Relaxed structures from a DFT study of As on Ga's site at the extrinsic stacking fault on (0001) in GaN (P63mc)

They can include metastable forms and reference structures, such as a clean host or a free molecule. Learned potentials proposed many of the starting structures, and made any amorphous part.

A guest at one site (AsGa131N132), relaxed in r2SCAN:
264
Lattice="9.551 -5.5143 0 0 11.0286 0 0 0 28.5262" pbc="T T T"
Ga 7.955 -2.778 0.006
Ga 6.357 -0.06 0.004
Ga 3.242 0.024 0.018
Ga 1.644 2.793 0.018
Ga 3.128 5.533 0.004
As 9.53 5.5 0.02
Ga 1.573 8.276 0.006
N 4.8 2.769 1.941
N 7.979 2.772 1.928
N 6.392 5.521 1.928
N 4.795 -2.754 1.952
N 7.985 -2.756 1.955
N 3.228 0.015 1.964
N 6.391 -0.003 1.959
N 0.098 0.055 1.998
N 1.628 2.786 1.964
N 0.014 5.527 1.952
N 3.195 5.533 1.959
N 1.608 8.291 1.955
Ga 6.387 -3.677 2.587
Ga 1.663 -0.914 2.623
Ga 4.809 -0.919 2.604
Ga 7.979 -0.911 2.597
Ga 6.388 1.847 2.58
Ga 0.041 1.895 2.624
Ga 3.217 1.856 2.601
Ga 1.611 4.622 2.604
Ga 4.795 4.606 2.58
Ga 7.982 4.607 2.569
Ga 0.011 7.368 2.587
Ga 3.202 7.363 2.597
N 6.389 -3.667 4.54
N 7.981 -0.91 4.547
N 6.39 1.849 4.536
N 4.798 4.607 4.536
N 7.988 4.61 4.523
N 0.02 7.364 4.54
N 3.204 7.364 4.547
N 1.623 -0.912 4.562
N 4.799 -0.912 4.552
N 3.207 1.849 4.55
N 0.024 1.859 4.562
N 1.611 4.609 4.552
Ga 4.797 -2.75 5.188
Ga 7.975 -2.745 5.193
Ga 0.025 0.012 5.182
Ga 3.213 0.013 5.197
Ga 6.39 0.012 5.185
Ga 1.619 2.773 5.197
Ga 4.8 2.77 5.183
Ga 7.98 2.77 5.177
Ga 0.018 5.527 5.188
Ga 3.207 5.525 5.185
Ga 6.391 5.523 5.177
Ga 1.612 8.276 5.193
N 4.793 -2.75 7.138
N 7.975 -2.749 7.14
N 0.018 0.009 7.133
N 3.203 0.009 7.143
N 6.386 0.01 7.136
N 1.611 2.767 7.143
N 4.795 2.766 7.134
N 7.977 2.768 7.129
N 0.017 5.524 7.138
N 3.203 5.523 7.136
N 6.387 5.521 7.129
N 1.609 8.278 7.14
Ga 6.384 -3.671 7.778
Ga 1.609 -0.911 7.778
Ga 4.795 -0.912 7.78
Ga 7.976 -0.91 7.779
Ga 0.017 1.846 7.778
Ga 3.204 1.848 7.781
Ga 6.386 1.848 7.775
Ga 1.61 4.606 7.78
Ga 4.795 4.604 7.775
Ga 7.977 4.604 7.775
Ga 0.015 7.361 7.778
Ga 3.201 7.36 7.779
N 6.38 -3.672 9.728
N 1.605 -0.913 9.728
N 4.789 -0.914 9.729
N 7.972 -0.913 9.729
N 0.013 1.844 9.728
N 3.198 1.844 9.73
N 6.381 1.844 9.726
N 1.605 4.602 9.729
N 4.789 4.601 9.726
N 7.972 4.601 9.725
N 0.012 7.359 9.728
N 3.197 7.358 9.729
Ga 4.788 -2.752 10.368
Ga 7.972 -2.752 10.367
Ga 0.012 0.005 10.367
Ga 3.197 0.005 10.367
Ga 6.38 0.006 10.368
Ga 1.604 2.763 10.367
Ga 4.789 2.763 10.367
Ga 7.971 2.763 10.367
Ga 0.012 5.52 10.368
Ga 3.197 5.52 10.368
Ga 6.38 5.519 10.367
Ga 1.604 8.277 10.367
N 4.784 -2.754 12.319
N 7.967 -2.754 12.319
N 0.008 0.003 12.319
N 3.192 0.003 12.319
N 6.375 0.003 12.319
N 1.6 2.76 12.319
N 4.784 2.76 12.319
N 7.967 2.76 12.319
N 0.008 5.517 12.319
N 3.192 5.517 12.319
N 6.376 5.517 12.319
N 1.6 8.274 12.319
Ga 7.967 -4.593 12.962
Ga 3.191 -1.836 12.961
Ga 6.375 -1.835 12.961
Ga 1.599 0.921 12.961
Ga 4.783 0.922 12.961
Ga 7.967 0.922 12.961
Ga 0.007 3.679 12.961
Ga 3.191 3.678 12.961
Ga 6.375 3.679 12.962
Ga 1.6 6.436 12.961
Ga 4.783 6.436 12.961
Ga 0.008 9.193 12.962
N 7.962 -4.595 14.913
N 3.186 -1.838 14.913
N 6.37 -1.838 14.913
N 1.595 0.919 14.912
N 4.778 0.919 14.913
N 7.963 0.919 14.913
N 0.003 3.676 14.913
N 3.187 3.676 14.913
N 6.371 3.676 14.913
N 1.595 6.433 14.913
N 4.779 6.434 14.913
N 0.003 9.19 14.913
Ga 6.37 -3.676 15.556
Ga 1.594 -0.919 15.555
Ga 4.777 -0.919 15.555
Ga 7.962 -0.919 15.554
Ga 0.003 1.838 15.555
Ga 3.185 1.837 15.555
Ga 6.37 1.837 15.555
Ga 1.594 4.594 15.555
Ga 4.778 4.595 15.555
Ga 7.962 4.595 15.556
Ga 0.003 7.352 15.556
Ga 3.186 7.352 15.554
N 9.55 -3.679 17.507
N 4.772 -0.921 17.506
N 7.957 -0.922 17.505
N 3.18 1.834 17.506
N 6.365 1.834 17.506
N 1.59 4.591 17.506
N 4.773 4.593 17.506
N 7.958 4.593 17.507
N -0.001 7.349 17.507
N 3.181 7.35 17.505
N 6.366 7.351 17.507
N 1.59 10.107 17.507
Ga 6.365 -0.005 18.149
Ga 9.549 -0.005 18.15
Ga 4.772 2.753 18.147
Ga 7.957 2.753 18.15
Ga 3.179 5.512 18.149
Ga 6.365 5.511 18.15
Ga 4.772 8.269 18.15
Ga 7.959 -2.76 18.15
Ga 3.181 -0.003 18.153
Ga 1.589 2.753 18.153
Ga 9.549 5.511 18.152
Ga 1.591 8.27 18.15
N 7.957 -2.762 20.099
N 3.176 -0.005 20.104
N 6.36 -0.01 20.098
N 9.545 -0.008 20.098
N 4.766 2.75 20.094
N 7.953 2.749 20.099
N 1.585 2.75 20.104
N 3.173 5.511 20.098
N 6.359 5.51 20.099
N 9.545 5.509 20.102
N 1.588 8.269 20.099
N 4.767 8.267 20.098
Ga 9.544 -3.684 20.747
Ga 4.767 -0.925 20.744
Ga 7.953 -0.925 20.743
Ga 3.177 1.832 20.746
Ga 6.356 1.829 20.733
Ga 9.549 1.83 20.734
Ga 1.584 4.588 20.744
Ga 4.764 4.587 20.733
Ga 7.952 4.589 20.738
Ga 3.177 7.347 20.743
Ga 6.361 7.352 20.734
Ga 1.584 10.105 20.747
N 6.358 -3.671 22.68
N 9.541 -3.689 22.702
N 4.761 -0.926 22.695
N 7.95 -0.928 22.695
N 3.174 1.831 22.698
N 6.348 1.822 22.677
N 1.58 4.583 22.695
N 4.754 4.584 22.677
N 7.943 4.584 22.687
N 0.002 7.339 22.68
N 3.173 7.346 22.695
N 1.578 10.104 22.702
Ga 7.95 -2.766 23.338
Ga 3.173 -0.006 23.34
Ga 6.355 -0.009 23.336
Ga 9.541 -0.008 23.335
Ga 1.583 2.748 23.34
Ga 7.948 2.73 23.302
Ga 4.769 2.752 23.336
Ga 3.171 5.506 23.336
Ga 6.34 5.515 23.302
Ga 9.53 5.5 23.343
Ga 1.581 8.265 23.338
Ga 4.765 8.264 23.335
N 7.949 2.7 25.225
N 6.314 5.532 25.225
N 7.957 -2.772 25.298
N 3.169 -0.005 25.297
N 6.353 -0.019 25.284
N 9.539 -0.011 25.287
N 1.582 2.744 25.297
N 4.77 2.752 25.287
N 3.162 5.509 25.284
N 9.512 5.49 25.31
N 1.579 8.275 25.298
N 4.761 8.264 25.287
Ga 9.546 -3.697 25.923
Ga 4.766 -0.931 25.93
Ga 7.948 -0.929 25.927
Ga 3.184 1.836 25.933
Ga 6.362 1.827 25.938
Ga 9.533 1.832 25.918
Ga 7.865 4.539 25.864
Ga 1.578 4.59 25.93
Ga 4.764 4.593 25.938
Ga 3.171 7.345 25.927
Ga 6.355 7.337 25.918
Ga 1.573 10.113 25.923
N 7.461 4.306 27.648
N 4.769 -0.958 27.882
N 7.961 -0.952 27.883
N 1.63 -0.865 27.917
N 6.315 1.726 27.884
N 0.067 1.841 27.918
N 3.192 1.841 27.886
N 9.536 1.846 27.877
N 1.556 4.606 27.882
N 4.654 4.603 27.884
N 6.368 7.333 27.877
N 3.157 7.368 27.883
Ga 9.53 0.004 28.523
Ga 7.889 2.709 28.487
Ga 4.794 2.766 28.502
Ga 6.292 5.475 28.487
Ga 4.77 8.249 28.523

A guest at one site (AsGa131N132), relaxed in r2SCAN:
264
Lattice="9.551 -5.5143 0 0 11.0286 0 0 0 28.5262" pbc="T T T"
Ga 4.775 -2.758 -0.002
Ga 7.954 -2.765 -0.002
As 0.001 -0.001 0.016
Ga 3.181 0.006 -0.002
Ga 1.598 2.749 -0.002
Ga 4.777 2.756 -0.002
Ga 7.968 2.754 -0.002
Ga 0.001 5.511 -0.002
Ga 6.371 5.521 -0.002
Ga 1.584 8.268 -0.002
N 4.783 -2.763 1.943
N 7.972 -2.764 1.938
N 3.174 -0.009 1.938
N 6.368 -0.001 1.935
N 1.581 2.751 1.938
N 4.769 2.752 1.943
N 7.958 2.768 1.938
N 0.001 5.521 1.943
N 3.184 5.513 1.935
N 6.378 5.505 1.938
N 1.594 8.283 1.938
Ga 6.379 -3.684 2.603
Ga 4.777 -0.921 2.595
Ga 7.96 -0.919 2.595
Ga 3.173 1.83 2.603
Ga 6.367 1.836 2.595
Ga 1.593 4.595 2.595
Ga 4.775 4.593 2.595
Ga 0.001 7.364 2.603
Ga 3.186 7.35 2.595
Ga 1.621 -0.937 2.696
Ga 0.001 1.87 2.696
Ga 7.931 4.577 2.696
N 0.001 11.027 2.707
N 6.372 -3.68 4.549
N 4.791 -0.923 4.54
N 7.954 -0.906 4.54
N 3.181 1.834 4.549
N 6.359 1.825 4.54
N 1.598 4.608 4.54
N 4.761 4.592 4.54
N 3.194 7.339 4.54
N 0.001 7.355 4.549
N 1.686 -0.975 4.64
N 0.001 1.945 4.64
N 7.866 4.54 4.64
Ga 0.001 -0.001 4.998
Ga 4.776 -2.759 5.187
Ga 7.945 -2.733 5.227
Ga 3.214 -0.002 5.227
Ga 6.368 -0.001 5.192
Ga 7.945 2.73 5.227
Ga 1.607 2.781 5.227
Ga 4.776 2.756 5.187
Ga 0.001 5.513 5.187
Ga 3.184 5.513 5.192
Ga 6.338 5.513 5.227
Ga 1.607 8.244 5.227
N 4.772 -2.756 7.139
N 0.001 -0.001 7.075
N 6.368 -0.001 7.143
N 4.781 2.758 7.139
N 0.001 5.508 7.139
N 3.184 5.513 7.143
N 7.944 -2.75 7.167
N 3.2 0.008 7.167
N 7.96 2.738 7.167
N 1.608 2.765 7.167
N 6.353 5.522 7.167
N 1.592 8.252 7.167
Ga 1.576 -0.911 7.747
Ga 0.001 1.817 7.747
Ga 7.977 4.604 7.747
Ga 6.36 -3.673 7.796
Ga 4.78 -0.922 7.792
Ga 7.96 -0.916 7.792
Ga 3.192 1.841 7.796
Ga 6.365 1.834 7.792
Ga 1.593 4.598 7.792
Ga 4.772 4.592 7.792
Ga 0.001 7.342 7.796
Ga 3.188 7.349 7.792
N 6.366 -3.676 9.743
N 1.591 -0.92 9.716
N 4.78 -0.923 9.74
N 7.961 -0.916 9.74
N 0.001 1.835 9.716
N 3.187 1.838 9.743
N 6.364 1.835 9.74
N 1.592 4.598 9.74
N 4.773 4.591 9.74
N 7.961 4.595 9.716
N 0.001 7.348 9.743
N 3.189 7.35 9.74
Ga 4.777 -2.759 10.377
Ga 7.965 -2.761 10.361
Ga 0.001 -0.001 10.353
Ga 3.18 -0.005 10.361
Ga 6.368 -0.001 10.375
Ga 1.587 2.754 10.361
Ga 4.775 2.755 10.377
Ga 7.959 2.761 10.361
Ga 0.001 5.514 10.377
Ga 3.184 5.513 10.375
Ga 6.372 5.51 10.361
Ga 1.593 8.276 10.361
N 4.777 -2.759 12.328
N 7.962 -2.759 12.318
N 0.001 -0.001 12.313
N 3.183 -0.003 12.318
N 6.368 -0.001 12.327
N 1.591 2.756 12.318
N 4.776 2.755 12.328
N 7.959 2.757 12.318
N 0.001 5.513 12.328
N 3.184 5.513 12.327
N 6.369 5.511 12.318
N 1.593 8.272 12.318
Ga 7.961 -4.597 12.952
Ga 3.184 -1.839 12.957
Ga 6.371 -1.841 12.958
Ga 1.591 0.917 12.952
Ga 4.774 0.916 12.958
Ga 7.96 0.92 12.958
Ga 0.001 3.674 12.957
Ga 3.182 3.674 12.958
Ga 6.369 3.675 12.958
Ga 1.593 6.435 12.958
Ga 4.778 6.43 12.958
Ga 0.001 9.191 12.952
N 7.96 -4.597 14.909
N 3.184 -1.839 14.912
N 6.369 -1.84 14.912
N 1.592 0.917 14.909
N 4.775 0.917 14.912
N 7.96 0.919 14.912
N 0.001 3.675 14.912
N 3.183 3.674 14.912
N 6.368 3.675 14.912
N 1.593 6.433 14.912
N 4.777 6.431 14.912
N 0.001 9.19 14.909
Ga 4.777 -0.921 15.546
Ga 7.96 -0.92 15.546
Ga 0.001 1.836 15.545
Ga 3.183 1.836 15.546
Ga 6.367 1.837 15.546
Ga 1.592 4.595 15.546
Ga 4.776 4.593 15.546
Ga 7.96 4.594 15.545
Ga 0.001 7.352 15.546
Ga 3.185 7.351 15.546
Ga 6.369 7.35 15.546
Ga 1.592 10.108 15.545
N 4.777 -0.921 17.501
N 7.96 -0.92 17.501
N 0.001 1.837 17.501
N 3.184 1.836 17.501
N 6.367 1.836 17.501
N 1.592 4.594 17.501
N 4.776 4.593 17.501
N 7.96 4.594 17.501
N 0.001 7.351 17.501
N 3.185 7.351 17.501
N 6.368 7.351 17.501
N 1.593 10.108 17.501
Ga 7.959 -2.758 18.136
Ga 3.185 -0.002 18.136
Ga 6.368 -0.002 18.137
Ga 1.593 2.757 18.136
Ga 4.776 2.756 18.137
Ga 7.959 2.755 18.136
Ga 0.001 5.513 18.137
Ga 3.184 5.513 18.137
Ga 6.367 5.513 18.136
Ga 1.593 8.269 18.136
Ga 4.776 8.27 18.137
Ga 0.001 11.027 18.137
N 7.958 -2.757 20.089
N 3.187 -0.001 20.089
N 6.368 -0.002 20.09
N 1.594 2.758 20.089
N 4.777 2.756 20.089
N 7.959 2.753 20.089
N 0.001 5.512 20.089
N 3.184 5.513 20.09
N 6.365 5.513 20.089
N 1.593 8.268 20.089
N 4.775 8.27 20.089
N 0.001 11.027 20.091
Ga 4.778 -0.921 20.725
Ga 7.959 -0.918 20.725
Ga 0.001 1.84 20.718
Ga 3.186 1.838 20.721
Ga 6.366 1.835 20.725
Ga 1.593 4.596 20.725
Ga 4.774 4.593 20.725
Ga 7.956 4.592 20.718
Ga 0.001 7.349 20.721
Ga 3.186 7.35 20.725
Ga 6.366 7.352 20.721
Ga 1.596 10.106 20.718
N 4.78 -0.922 22.679
N 7.959 -0.916 22.679
N 0.001 1.844 22.671
N 3.188 1.839 22.673
N 6.365 1.834 22.679
N 1.593 4.598 22.679
N 4.772 4.592 22.679
N 7.954 4.59 22.671
N 0.001 7.347 22.673
N 3.187 7.348 22.679
N 6.365 7.353 22.673
N 1.599 10.104 22.671
Ga 7.954 -2.755 23.304
Ga 3.191 0.002 23.304
Ga 6.368 -0.002 23.322
Ga 7.959 2.748 23.304
Ga 1.598 2.76 23.304
Ga 4.777 2.756 23.319
Ga 0.001 5.512 23.319
Ga 3.184 5.513 23.322
Ga 6.362 5.516 23.304
Ga 1.593 8.263 23.304
Ga 4.775 8.27 23.319
Ga 0.001 11.027 23.277
N 0.001 11.027 25.222
N 7.952 -2.756 25.257
N 3.191 0.004 25.257
N 6.368 -0.001 25.278
N 7.961 2.747 25.257
N 1.601 2.759 25.257
N 4.778 2.757 25.274
N 0.001 5.511 25.274
N 3.184 5.513 25.278
N 6.361 5.518 25.257
N 1.591 8.261 25.257
N 4.774 8.271 25.274
Ga 0.001 1.837 25.837
Ga 7.96 4.594 25.837
Ga 1.593 10.108 25.837
Ga 4.774 -0.92 25.915
Ga 7.961 -0.922 25.915
Ga 3.186 1.838 25.91
Ga 6.369 1.838 25.915
Ga 1.592 4.592 25.915
Ga 4.778 4.594 25.915
Ga 0.001 7.349 25.91
Ga 3.183 7.352 25.915
Ga 6.366 7.352 25.91
N 1.554 -0.898 27.787
N 0.001 1.792 27.786
N 7.998 4.616 27.787
N 6.37 -3.679 27.865
N 4.763 -0.918 27.868
N 7.964 -0.933 27.868
N 3.183 1.836 27.865
N 6.377 1.847 27.868
N 1.588 4.581 27.868
N 4.789 4.596 27.868
N 0.001 7.353 27.865
N 3.176 7.361 27.868
Ga 6.368 -0.001 28.518
Ga 3.184 5.513 28.518
